Relaxed structures from a DFT study of Co on Rh's site at the coherent twin boundary on (111) in Rh (Fm-3m)

They can include metastable forms and reference structures, such as a clean host or a free molecule. Learned potentials proposed many of the starting structures, and made any amorphous part.

A guest at one site (CoRh191, net moment 3.2 μB), relaxed in r2SCAN:
192
Lattice="8.0634 -4.6554 0 0 9.3109 0 0 0 35.1183" pbc="T T T"
Rh 4.029 -2.327 0.003
Rh 6.721 -2.326 0.003
Rh 0.003 0.002 0.004
Rh 2.688 0.012 0.014
Rh 5.373 0.002 0.004
Rh 1.354 2.322 0.014
Rh 4.022 2.322 0.014
Rh 6.718 2.33 0.003
Rh -0.001 4.653 0.003
Rh 2.688 4.652 0.004
Rh 5.376 4.653 0.003
Rh 1.346 6.984 0.003
Rh 5.376 -3.104 2.193
Rh 1.356 -0.755 2.193
Rh 4.02 -0.755 2.193
Rh 6.72 -0.776 2.193
Rh 0.024 1.552 2.193
Co 2.688 1.552 2.193
Rh 5.352 1.552 2.193
Rh 1.356 3.859 2.193
Rh 4.02 3.859 2.193
Rh 6.72 3.88 2.193
Rh 0 6.207 2.193
Rh 2.688 6.207 2.193
Rh 6.721 -3.881 4.385
Rh 2.688 -1.549 4.384
Rh 5.376 -1.55 4.385
Rh 1.353 0.781 4.373
Rh 4.022 0.781 4.373
Rh 6.718 0.774 4.385
Rh 0.003 3.102 4.384
Rh 2.688 3.093 4.373
Rh 5.373 3.102 4.384
Rh 1.346 5.431 4.385
Rh 4.029 5.431 4.385
Rh -0.001 7.761 4.385
Rh 4.032 -2.325 6.572
Rh 6.722 -2.33 6.572
Rh 2.688 0.003 6.571
Rh 5.378 -0.001 6.577
Rh 1.346 2.326 6.571
Rh 4.029 2.326 6.571
Rh 6.717 2.326 6.572
Rh 0.003 4.655 6.572
Rh 2.688 4.658 6.577
Rh 5.373 4.655 6.572
Rh 8.062 4.654 6.577
Rh 1.343 6.986 6.572
Rh 5.376 -3.104 8.774
Rh 1.345 -0.776 8.775
Rh 4.031 -0.776 8.775
Rh 6.717 -0.774 8.77
Rh 0 1.553 8.775
Rh 2.688 1.552 8.771
Rh 5.375 1.553 8.775
Rh 1.343 3.879 8.775
Rh 4.032 3.879 8.775
Rh 6.722 3.881 8.77
Rh 0 6.207 8.774
Rh 2.688 6.204 8.77
Rh 6.719 -2.327 10.974
Rh 0 0 10.975
Rh 2.688 0 10.975
Rh 5.375 0 10.975
Rh 8.063 0 10.974
Rh 1.344 2.328 10.975
Rh 4.032 2.328 10.975
Rh 6.72 2.329 10.974
Rh 2.688 4.655 10.975
Rh 5.377 4.655 10.974
Rh 1.345 6.982 10.974
Rh 4.031 6.982 10.974
Rh 6.72 -3.879 13.163
Rh 2.688 -1.552 13.162
Rh 5.376 -1.552 13.163
Rh 1.344 0.776 13.163
Rh 4.032 0.776 13.163
Rh 6.72 0.776 13.163
Rh 0 3.104 13.162
Rh 2.688 3.104 13.163
Rh 5.376 3.104 13.162
Rh 1.344 5.431 13.163
Rh 4.032 5.431 13.163
Rh 0 7.759 13.163
Rh 5.376 -3.104 15.361
Rh 1.344 -0.776 15.36
Rh 4.032 -0.776 15.36
Rh 6.719 -0.776 15.359
Rh 0 1.552 15.36
Rh 2.688 1.552 15.36
Rh 5.376 1.552 15.36
Rh 1.344 3.879 15.36
Rh 4.032 3.879 15.36
Rh 6.72 3.88 15.359
Rh 0 6.207 15.361
Rh 2.688 6.207 15.359
Rh 4.032 -2.328 17.556
Rh 6.72 -2.328 17.556
Rh 0 0 17.556
Rh 2.688 0 17.556
Rh 5.376 0 17.556
Rh 1.344 2.328 17.556
Rh 4.032 2.328 17.556
Rh 6.719 2.328 17.556
Rh 0 4.655 17.556
Rh 2.688 4.656 17.556
Rh 5.376 4.655 17.556
Rh 1.344 6.983 17.556
Rh 6.72 -3.88 19.752
Rh 2.688 -1.552 19.752
Rh 5.376 -1.552 19.752
Rh 1.344 0.776 19.752
Rh 4.032 0.776 19.752
Rh 6.719 0.776 19.752
Rh 0 3.104 19.752
Rh 2.688 3.104 19.752
Rh 5.376 3.104 19.752
Rh 1.344 5.431 19.752
Rh 4.032 5.431 19.752
Rh 0 7.759 19.752
Rh 5.376 -3.104 21.95
Rh 1.344 -0.776 21.95
Rh 4.032 -0.776 21.95
Rh 6.719 -0.776 21.95
Rh 0 1.552 21.95
Rh 2.688 1.552 21.949
Rh 5.376 1.552 21.95
Rh 1.344 3.88 21.95
Rh 4.032 3.88 21.95
Rh 6.72 3.88 21.95
Rh 0 6.207 21.95
Rh 2.688 6.207 21.95
Rh 4.032 -2.328 24.138
Rh 6.72 -2.328 24.138
Rh 0 0 24.138
Rh 2.688 0 24.137
Rh 5.376 0 24.138
Rh 1.344 2.328 24.137
Rh 4.032 2.328 24.137
Rh 6.719 2.328 24.138
Rh 0 4.655 24.138
Rh 2.688 4.655 24.138
Rh 5.376 4.655 24.138
Rh 1.344 6.983 24.138
Rh 6.719 -3.879 26.339
Rh 2.688 -1.551 26.339
Rh 5.376 -1.552 26.339
Rh 1.344 0.776 26.338
Rh 4.031 0.776 26.338
Rh 6.72 0.776 26.339
Rh 0 3.103 26.339
Rh 2.688 3.103 26.338
Rh 5.375 3.103 26.339
Rh 1.344 5.431 26.339
Rh 4.032 5.431 26.339
Rh 0 7.759 26.339
Rh 4.032 -2.328 28.54
Rh 6.72 -2.328 28.54
Rh 2.688 0.001 28.54
Rh 5.377 -0.001 28.541
Rh 1.344 2.327 28.54
Rh 4.031 2.327 28.54
Rh 6.719 2.328 28.54
Rh 0 4.655 28.54
Rh 2.688 4.657 28.541
Rh 5.376 4.655 28.54
Rh 8.062 4.655 28.541
Rh 1.344 6.983 28.54
Rh 5.376 -3.104 30.727
Rh 1.343 -0.776 30.726
Rh 4.032 -0.776 30.726
Rh 6.721 -0.777 30.731
Rh 0 1.551 30.726
Rh 2.688 1.552 30.73
Rh 5.376 1.551 30.726
Rh 1.344 3.88 30.726
Rh 4.031 3.88 30.726
Rh 6.718 3.879 30.731
Rh 0 6.207 30.727
Rh 2.688 6.209 30.731
Rh 6.722 -3.877 32.925
Rh 5.373 -1.551 32.925
Rh 8.062 -1.551 32.92
Rh 1.346 0.777 32.927
Rh 4.03 0.777 32.927
Rh 6.717 0.778 32.925
Rh 2.688 3.101 32.927
Rh 5.377 3.105 32.92
Rh 1.343 5.428 32.925
Rh 4.033 5.428 32.925
Rh 0.003 7.76 32.925
Rh 2.688 7.757 32.92

A guest at one site (CoRh191, net moment 4.3 μB), relaxed in r2SCAN:
192
Lattice="8.0634 -4.6554 0 0 9.3109 0 0 0 35.1183" pbc="T T T"
Rh 4.032 -2.327 0.002
Rh 6.72 -2.328 0.002
Rh 2.688 0.001 0.002
Rh 5.377 -0.001 0.003
Rh 1.344 2.327 0.002
Rh 4.031 2.327 0.002
Rh 6.719 2.328 0.002
Rh 0 4.655 0.002
Rh 2.688 4.657 0.003
Rh 5.375 4.655 0.002
Rh 8.062 4.655 0.003
Rh 1.344 6.983 0.002
Rh 5.376 -3.104 2.197
Rh 1.344 -0.775 2.197
Rh 4.032 -0.775 2.197
Rh 6.721 -0.777 2.201
Rh 0.001 1.552 2.197
Rh 2.688 1.552 2.202
Rh 5.375 1.552 2.197
Rh 1.344 3.879 2.197
Rh 4.031 3.879 2.197
Rh 6.718 3.879 2.201
Rh 0 6.207 2.197
Rh 2.688 6.208 2.201
Rh 6.721 -3.878 4.396
Rh 5.373 -1.552 4.396
Rh 8.061 -1.551 4.39
Rh 1.345 0.777 4.399
Rh 4.03 0.777 4.399
Rh 6.718 0.778 4.396
Rh 2.688 3.102 4.399
Rh 5.378 3.105 4.39
Rh 1.343 5.429 4.396
Rh 4.033 5.429 4.396
Rh 0.002 7.759 4.396
Rh 2.688 7.756 4.39
Rh 4.029 -2.325 6.584
Rh 6.723 -2.327 6.584
Rh 0.002 0.001 6.582
Rh 2.688 0.016 6.604
Rh 5.374 0.001 6.582
Rh 1.357 2.32 6.604
Rh 4.018 2.32 6.604
Rh 6.716 2.329 6.584
Rh 0.001 4.652 6.584
Rh 2.688 4.654 6.582
Rh 5.375 4.652 6.584
Rh 1.347 6.986 6.584
Rh 5.376 -3.104 8.777
Rh 1.35 -0.756 8.777
Rh 4.026 -0.756 8.777
Rh 6.72 -0.776 8.777
Rh 0.02 1.547 8.777
Rh 5.356 1.547 8.777
Co 2.688 1.552 8.777
Rh 1.358 3.864 8.777
Rh 4.018 3.864 8.777
Rh 6.72 3.88 8.777
Rh 0 6.207 8.777
Rh 2.688 6.207 8.777
Rh 4.029 -2.325 10.971
Rh 6.723 -2.327 10.971
Rh 0.002 0.001 10.973
Rh 2.688 0.016 10.951
Rh 5.374 0.001 10.973
Rh 1.357 2.32 10.951
Rh 4.018 2.32 10.951
Rh 6.716 2.329 10.971
Rh 0.001 4.652 10.971
Rh 2.688 4.654 10.973
Rh 5.375 4.652 10.971
Rh 1.347 6.986 10.971
Rh 6.721 -3.878 13.159
Rh 5.373 -1.552 13.159
Rh 8.061 -1.551 13.164
Rh 1.345 0.777 13.156
Rh 4.03 0.777 13.156
Rh 6.718 0.778 13.159
Rh 2.688 3.102 13.156
Rh 5.378 3.105 13.164
Rh 1.343 5.429 13.159
Rh 4.033 5.429 13.159
Rh 0.002 7.759 13.159
Rh 2.688 7.756 13.164
Rh 5.376 -3.104 15.357
Rh 1.344 -0.775 15.357
Rh 4.032 -0.775 15.357
Rh 6.721 -0.777 15.354
Rh 0.001 1.552 15.357
Rh 2.688 1.552 15.353
Rh 5.375 1.552 15.357
Rh 1.344 3.879 15.357
Rh 4.031 3.879 15.357
Rh 6.718 3.879 15.354
Rh 0 6.207 15.357
Rh 2.688 6.208 15.354
Rh 4.032 -2.327 17.553
Rh 6.72 -2.328 17.553
Rh 2.688 0.001 17.553
Rh 5.377 -0.001 17.551
Rh 1.344 2.327 17.553
Rh 4.031 2.327 17.553
Rh 6.719 2.328 17.553
Rh 0 4.655 17.553
Rh 2.688 4.657 17.551
Rh 5.375 4.655 17.553
Rh 8.062 4.655 17.551
Rh 1.344 6.983 17.553
Rh 6.719 -3.88 19.749
Rh 2.688 -1.552 19.749
Rh 5.376 -1.552 19.749
Rh 1.344 0.776 19.75
Rh 4.031 0.776 19.75
Rh 6.72 0.776 19.749
Rh 0 3.103 19.749
Rh 2.688 3.103 19.75
Rh 5.375 3.103 19.749
Rh 1.344 5.431 19.749
Rh 4.032 5.431 19.749
Rh 0 7.759 19.749
Rh 5.376 -3.104 21.947
Rh 1.344 -0.776 21.947
Rh 4.032 -0.776 21.947
Rh 6.719 -0.776 21.946
Rh 0 1.552 21.947
Rh 2.688 1.552 21.948
Rh 5.376 1.552 21.947
Rh 1.344 3.88 21.947
Rh 4.032 3.88 21.947
Rh 6.72 3.88 21.946
Rh 0 6.207 21.947
Rh 2.688 6.207 21.946
Rh 4.032 -2.328 24.135
Rh 6.72 -2.328 24.135
Rh 0 0 24.135
Rh 2.688 0 24.135
Rh 5.376 0 24.135
Rh 1.344 2.328 24.135
Rh 4.032 2.328 24.135
Rh 6.72 2.328 24.135
Rh 0 4.655 24.135
Rh 2.688 4.656 24.135
Rh 5.376 4.655 24.135
Rh 1.344 6.983 24.135
Rh 6.719 -3.879 26.336
Rh 2.688 -1.552 26.336
Rh 5.376 -1.552 26.336
Rh 1.344 0.776 26.336
Rh 4.032 0.776 26.336
Rh 6.72 0.776 26.336
Rh 0 3.104 26.336
Rh 2.688 3.103 26.336
Rh 5.376 3.104 26.336
Rh 1.344 5.431 26.336
Rh 4.032 5.431 26.336
Rh 0 7.759 26.336
Rh 4.032 -2.328 28.538
Rh 6.72 -2.328 28.538
Rh 0 0 28.538
Rh 2.688 0 28.538
Rh 5.376 0 28.538
Rh 1.344 2.328 28.538
Rh 4.032 2.328 28.538
Rh 6.72 2.328 28.538
Rh 0 4.655 28.538
Rh 2.688 4.656 28.538
Rh 5.376 4.655 28.538
Rh 1.344 6.983 28.538
Rh 5.376 -3.104 30.726
Rh 1.344 -0.776 30.726
Rh 4.032 -0.776 30.726
Rh 6.719 -0.776 30.727
Rh 0 1.552 30.726
Rh 2.688 1.552 30.725
Rh 5.376 1.552 30.726
Rh 1.344 3.88 30.726
Rh 4.032 3.88 30.726
Rh 6.72 3.88 30.727
Rh 0 6.207 30.726
Rh 2.688 6.207 30.727
Rh 6.719 -3.88 32.924
Rh 2.688 -1.552 32.924
Rh 5.376 -1.552 32.924
Rh 1.344 0.776 32.923
Rh 4.031 0.776 32.923
Rh 6.72 0.776 32.924
Rh 0 3.103 32.924
Rh 2.688 3.103 32.923
Rh 5.375 3.103 32.924
Rh 1.344 5.431 32.924
Rh 4.032 5.431 32.924
Rh 0 7.759 32.924

A guest at one site (CoRh191, net moment 3.9 μB), relaxed in r2SCAN:
192
Lattice="8.0634 -4.6554 0 0 9.3109 0 0 0 35.1183" pbc="T T T"
Rh 4.034 -2.329 0.006
Rh 6.72 -2.327 0
Rh 0 0 0.004
Rh 2.688 -0.001 0
Rh 5.376 0 0.001
Rh 1.343 2.328 0
Rh 4.03 2.327 0.006
Rh 6.719 2.328 0
Rh 0 4.658 0.006
Rh 2.688 4.655 0.001
Rh 5.376 4.655 0
Rh 1.344 6.983 0
Rh 5.374 -3.102 2.193
Rh 1.342 -0.775 2.2
Rh 4.029 -0.774 2.199
Rh 6.719 -0.779 2.199
Rh 0 1.549 2.2
Rh 2.69 1.553 2.193
Rh 5.379 1.553 2.199
Rh 1.345 3.876 2.199
Rh 4.034 3.882 2.199
Rh 6.722 3.881 2.2
Rh 0 6.205 2.193
Rh 2.685 6.208 2.199
Rh 6.729 -3.885 4.406
Rh 2.685 -1.55 4.396
Rh 5.375 -1.554 4.396
Rh 1.334 0.77 4.406
Rh 4.03 0.777 4.396
Rh 6.721 0.776 4.396
Rh 0 3.101 4.396
Rh 2.688 3.102 4.396
Rh 5.378 3.105 4.396
Rh 1.342 5.432 4.396
Rh 4.033 5.433 4.396
Rh 0 7.77 4.406
Rh 6.732 -2.351 6.578
Rh 4.032 -2.328 6.579
Co 0 0 6.583
Rh 2.661 0 6.578
Rh 5.376 0 6.579
Rh 1.331 2.305 6.578
Rh 4.032 2.328 6.579
Rh 6.733 2.35 6.578
Rh 0 4.655 6.579
Rh 2.688 4.655 6.579
Rh 5.402 4.656 6.578
Rh 1.33 7.006 6.578
Rh 5.375 -3.103 8.773
Rh 1.336 -0.771 8.759
Rh 4.03 -0.777 8.773
Rh 6.722 -0.777 8.773
Rh 0 1.543 8.759
Rh 2.688 1.552 8.773
Rh 5.376 1.554 8.773
Rh 1.342 3.878 8.773
Rh 4.034 3.878 8.773
Rh 6.727 3.884 8.759
Rh 0 6.207 8.773
Rh 2.688 6.21 8.773
Rh 4.031 -2.328 10.974
Rh 6.72 -2.328 10.972
Rh 0 0 10.961
Rh 2.687 0 10.972
Rh 5.376 0 10.973
Rh 1.344 2.327 10.972
Rh 4.032 2.328 10.974
Rh 6.72 2.328 10.972
Rh 0 4.655 10.974
Rh 2.688 4.655 10.973
Rh 5.376 4.656 10.972
Rh 1.343 6.984 10.972
Rh 6.721 -3.88 13.16
Rh 2.687 -1.551 13.161
Rh 5.376 -1.552 13.16
Rh 1.343 0.775 13.16
Rh 4.031 0.776 13.16
Rh 6.72 0.776 13.16
Rh 0 3.103 13.161
Rh 2.687 3.103 13.16
Rh 5.377 3.104 13.161
Rh 1.344 5.432 13.16
Rh 4.032 5.431 13.16
Rh 0 7.76 13.16
Rh 5.376 -3.104 15.357
Rh 1.344 -0.776 15.358
Rh 4.032 -0.776 15.357
Rh 6.719 -0.776 15.357
Rh 0 1.552 15.358
Rh 2.688 1.552 15.357
Rh 5.375 1.552 15.357
Rh 1.344 3.88 15.357
Rh 4.031 3.879 15.357
Rh 6.72 3.88 15.358
Rh 0 6.207 15.357
Rh 2.688 6.207 15.357
Rh 4.032 -2.328 17.553
Rh 6.72 -2.328 17.554
Rh 0 0 17.554
Rh 2.688 0 17.554
Rh 5.376 0 17.553
Rh 1.344 2.328 17.554
Rh 4.031 2.328 17.553
Rh 6.72 2.328 17.554
Rh 0 4.656 17.553
Rh 2.688 4.655 17.553
Rh 5.376 4.655 17.554
Rh 1.344 6.983 17.554
Rh 5.376 -1.552 19.75
Rh 4.032 0.776 19.75
Rh 6.719 0.776 19.75
Rh 2.688 3.104 19.75
Rh 1.344 5.431 19.75
Rh 4.032 5.431 19.75
Rh 6.72 -3.88 19.751
Rh 2.688 -1.552 19.75
Rh 1.344 0.776 19.751
Rh 0 3.104 19.75
Rh 5.376 3.104 19.75
Rh 0 7.759 19.751
Rh 5.376 -3.104 21.948
Rh 1.344 -0.776 21.948
Rh 4.032 -0.776 21.948
Rh 6.72 -0.776 21.948
Rh 0 1.552 21.948
Rh 2.688 1.552 21.948
Rh 5.376 1.552 21.948
Rh 1.344 3.88 21.948
Rh 4.032 3.88 21.948
Rh 6.719 3.879 21.948
Rh 0 6.207 21.948
Rh 2.688 6.207 21.948
Rh 4.032 -2.328 24.136
Rh 6.719 -2.328 24.136
Rh 0 0 24.136
Rh 2.688 0 24.136
Rh 5.376 0 24.136
Rh 1.344 2.328 24.136
Rh 4.032 2.328 24.136
Rh 6.72 2.328 24.136
Rh 0 4.655 24.136
Rh 2.688 4.655 24.136
Rh 5.376 4.655 24.136
Rh 1.344 6.983 24.136
Rh 6.72 -3.88 26.337
Rh 2.688 -1.552 26.337
Rh 5.376 -1.552 26.337
Rh 1.344 0.776 26.337
Rh 4.032 0.776 26.337
Rh 6.719 0.776 26.337
Rh 0 3.104 26.337
Rh 2.688 3.104 26.337
Rh 5.376 3.104 26.337
Rh 1.344 5.431 26.337
Rh 4.032 5.431 26.337
Rh 0 7.759 26.337
Rh 4.031 -2.328 28.539
Rh 6.719 -2.328 28.538
Rh 0 0 28.538
Rh 2.688 0 28.538
Rh 5.376 0 28.539
Rh 1.344 2.328 28.538
Rh 4.032 2.328 28.539
Rh 6.719 2.327 28.538
Rh 0 4.655 28.539
Rh 2.688 4.655 28.539
Rh 5.375 4.656 28.538
Rh 1.344 6.983 28.538
Rh 5.376 -3.104 30.727
Rh 1.344 -0.776 30.726
Rh 4.032 -0.776 30.727
Rh 6.72 -0.776 30.727
Rh 0 1.551 30.726
Rh 2.687 1.552 30.727
Rh 5.376 1.552 30.727
Rh 1.344 3.879 30.727
Rh 4.032 3.879 30.727
Rh 6.72 3.88 30.726
Rh 0 6.208 30.727
Rh 2.688 6.207 30.727
Rh 6.72 -3.88 32.924
Rh 2.689 -1.552 32.925
Rh 5.376 -1.552 32.924
Rh 1.344 0.776 32.924
Rh 4.032 0.776 32.924
Rh 6.72 0.776 32.924
Rh 0 3.105 32.925
Rh 2.688 3.103 32.924
Rh 5.375 3.103 32.925
Rh 1.344 5.431 32.924
Rh 4.032 5.432 32.924
Rh 0 7.759 32.924

A guest at one site (CoRh191, net moment 3.5 μB), relaxed in r2SCAN:
192
Lattice="8.0634 -4.6554 0 0 9.3109 0 0 0 35.1183" pbc="T T T"
Rh 4.029 -2.327 0.003
Rh 6.718 -2.327 -0.002
Rh 0.002 0.001 0.003
Rh 2.686 0.001 0.003
Rh 5.374 0.002 0.003
Rh 1.344 2.325 0.003
Rh 4.033 2.328 -0.002
Rh 6.722 2.328 0.003
Rh -0.001 4.653 0.003
Rh 2.689 4.653 0.003
Rh 5.378 4.658 0.003
Rh 1.344 6.982 -0.002
Rh 5.377 -3.102 2.198
Rh 1.344 -0.765 2.209
Rh 4.029 -0.774 2.199
Rh 6.719 -0.778 2.198
Rh 0.01 1.546 2.209
Rh 2.678 1.546 2.209
Rh 5.374 1.554 2.198
Rh 1.344 3.876 2.199
Rh 4.033 3.877 2.198
Rh 6.723 3.881 2.199
Rh 0.002 6.208 2.198
Rh 2.685 6.208 2.198
Rh 6.743 -3.879 4.389
Rh 5.375 -1.552 4.39
Rh 2.676 -1.532 4.389
Co 1.344 0.776 4.388
Rh 4.008 0.776 4.389
Rh 6.72 0.776 4.39
Rh 0.012 3.083 4.389
Rh 2.676 3.083 4.389
Rh 5.376 3.104 4.39
Rh 1.344 5.431 4.39
Rh 4.032 5.431 4.39
Rh 0.012 7.779 4.389
Rh 4.032 -2.325 6.572
Rh 6.722 -2.329 6.571
Rh 0.013 0.007 6.559
Rh 2.675 0.007 6.559
Rh 5.373 -0.002 6.572
Rh 1.344 2.313 6.559
Rh 4.029 2.326 6.571
Rh 6.719 2.331 6.572
Rh 0.003 4.654 6.572
Rh 2.685 4.654 6.572
Rh 5.378 4.654 6.572
Rh 1.344 6.986 6.571
Rh 5.377 -3.105 8.772
Rh 1.344 -0.775 8.772
Rh 4.031 -0.775 8.779
Rh 6.721 -0.776 8.772
Rh 0.001 1.551 8.772
Rh 2.687 1.551 8.772
Rh 5.374 1.551 8.772
Rh 1.344 3.879 8.779
Rh 4.03 3.879 8.772
Rh 6.72 3.88 8.779
Rh 0 6.209 8.772
Rh 2.688 6.209 8.772
Rh 4.032 -2.327 10.973
Rh 6.719 -2.328 10.974
Rh 0 0 10.973
Rh 2.688 0 10.973
Rh 5.376 -0.001 10.973
Rh 1.344 2.327 10.973
Rh 4.032 2.328 10.974
Rh 6.719 2.328 10.973
Rh 0.001 4.656 10.973
Rh 2.687 4.656 10.973
Rh 5.376 4.655 10.973
Rh 1.344 6.983 10.974
Rh 6.72 -3.879 13.162
Rh 2.688 -1.552 13.162
Rh 5.375 -1.552 13.162
Rh 1.344 0.776 13.162
Rh 4.031 0.776 13.162
Rh 6.72 0.776 13.16
Rh 0 3.103 13.162
Rh 2.688 3.103 13.162
Rh 5.376 3.104 13.162
Rh 1.344 5.431 13.162
Rh 4.032 5.431 13.16
Rh 0 7.759 13.162
Rh 5.376 -3.104 15.359
Rh 1.344 -0.776 15.359
Rh 4.032 -0.776 15.359
Rh 6.72 -0.776 15.359
Rh 0 1.552 15.359
Rh 2.688 1.552 15.359
Rh 5.375 1.552 15.359
Rh 1.344 3.88 15.359
Rh 4.032 3.879 15.359
Rh 6.719 3.879 15.359
Rh 0 6.207 15.359
Rh 2.688 6.207 15.359
Rh 4.032 -2.328 17.555
Rh 6.72 -2.328 17.555
Rh 0 0 17.555
Rh 2.688 0 17.555
Rh 5.376 0 17.555
Rh 1.344 2.328 17.555
Rh 4.032 2.328 17.555
Rh 6.719 2.328 17.555
Rh 0 4.655 17.555
Rh 2.688 4.655 17.555
Rh 5.376 4.655 17.555
Rh 1.344 6.983 17.555
Rh 6.72 -3.88 19.751
Rh 2.688 -1.552 19.751
Rh 5.376 -1.552 19.752
Rh 1.344 0.776 19.752
Rh 4.032 0.776 19.751
Rh 6.72 0.776 19.751
Rh 0 3.104 19.751
Rh 2.688 3.104 19.751
Rh 5.376 3.104 19.752
Rh 1.344 5.431 19.752
Rh 4.032 5.431 19.751
Rh 0 7.759 19.751
Rh 5.376 -3.104 21.949
Rh 1.344 -0.776 21.949
Rh 4.032 -0.776 21.949
Rh 6.72 -0.776 21.949
Rh 0 1.552 21.949
Rh 2.688 1.552 21.949
Rh 5.376 1.552 21.949
Rh 1.344 3.88 21.949
Rh 4.032 3.88 21.949
Rh 6.72 3.88 21.949
Rh 0 6.207 21.949
Rh 2.688 6.207 21.949
Rh 4.032 -2.328 24.137
Rh 6.719 -2.328 24.137
Rh 0 0 24.137
Rh 2.688 0 24.137
Rh 5.376 0 24.137
Rh 1.344 2.328 24.137
Rh 4.032 2.328 24.137
Rh 6.719 2.328 24.137
Rh 0 4.656 24.137
Rh 2.688 4.656 24.137
Rh 5.376 4.655 24.137
Rh 1.344 6.983 24.137
Rh 6.719 -3.879 26.338
Rh 2.688 -1.552 26.338
Rh 5.375 -1.552 26.339
Rh 1.344 0.776 26.337
Rh 4.032 0.776 26.338
Rh 6.72 0.776 26.338
Rh 0 3.104 26.338
Rh 2.688 3.104 26.338
Rh 5.376 3.104 26.339
Rh 1.344 5.431 26.339
Rh 4.032 5.431 26.338
Rh 0 7.759 26.338
Rh 4.032 -2.328 28.54
Rh 6.72 -2.328 28.539
Rh 0 0 28.538
Rh 2.688 0 28.538
Rh 5.376 0 28.54
Rh 1.344 2.327 28.538
Rh 4.031 2.328 28.539
Rh 6.719 2.328 28.54
Rh 0 4.656 28.54
Rh 2.688 4.656 28.54
Rh 5.376 4.655 28.54
Rh 1.344 6.983 28.539
Rh 5.376 -3.103 30.727
Rh 1.344 -0.776 30.727
Rh 4.033 -0.776 30.728
Rh 6.72 -0.776 30.727
Rh 0 1.552 30.727
Rh 2.687 1.552 30.727
Rh 5.375 1.552 30.727
Rh 1.344 3.88 30.728
Rh 4.032 3.879 30.727
Rh 6.719 3.879 30.728
Rh 0 6.207 30.727
Rh 2.688 6.207 30.727
Rh 6.72 -3.88 32.923
Rh 2.688 -1.551 32.923
Rh 5.377 -1.553 32.928
Rh 1.344 0.776 32.926
Rh 4.032 0.775 32.923
Rh 6.72 0.776 32.924
Rh 0 3.104 32.923
Rh 2.687 3.104 32.923
Rh 5.374 3.103 32.928
Rh 1.344 5.433 32.928
Rh 4.032 5.431 32.924
Rh 0 7.759 32.923
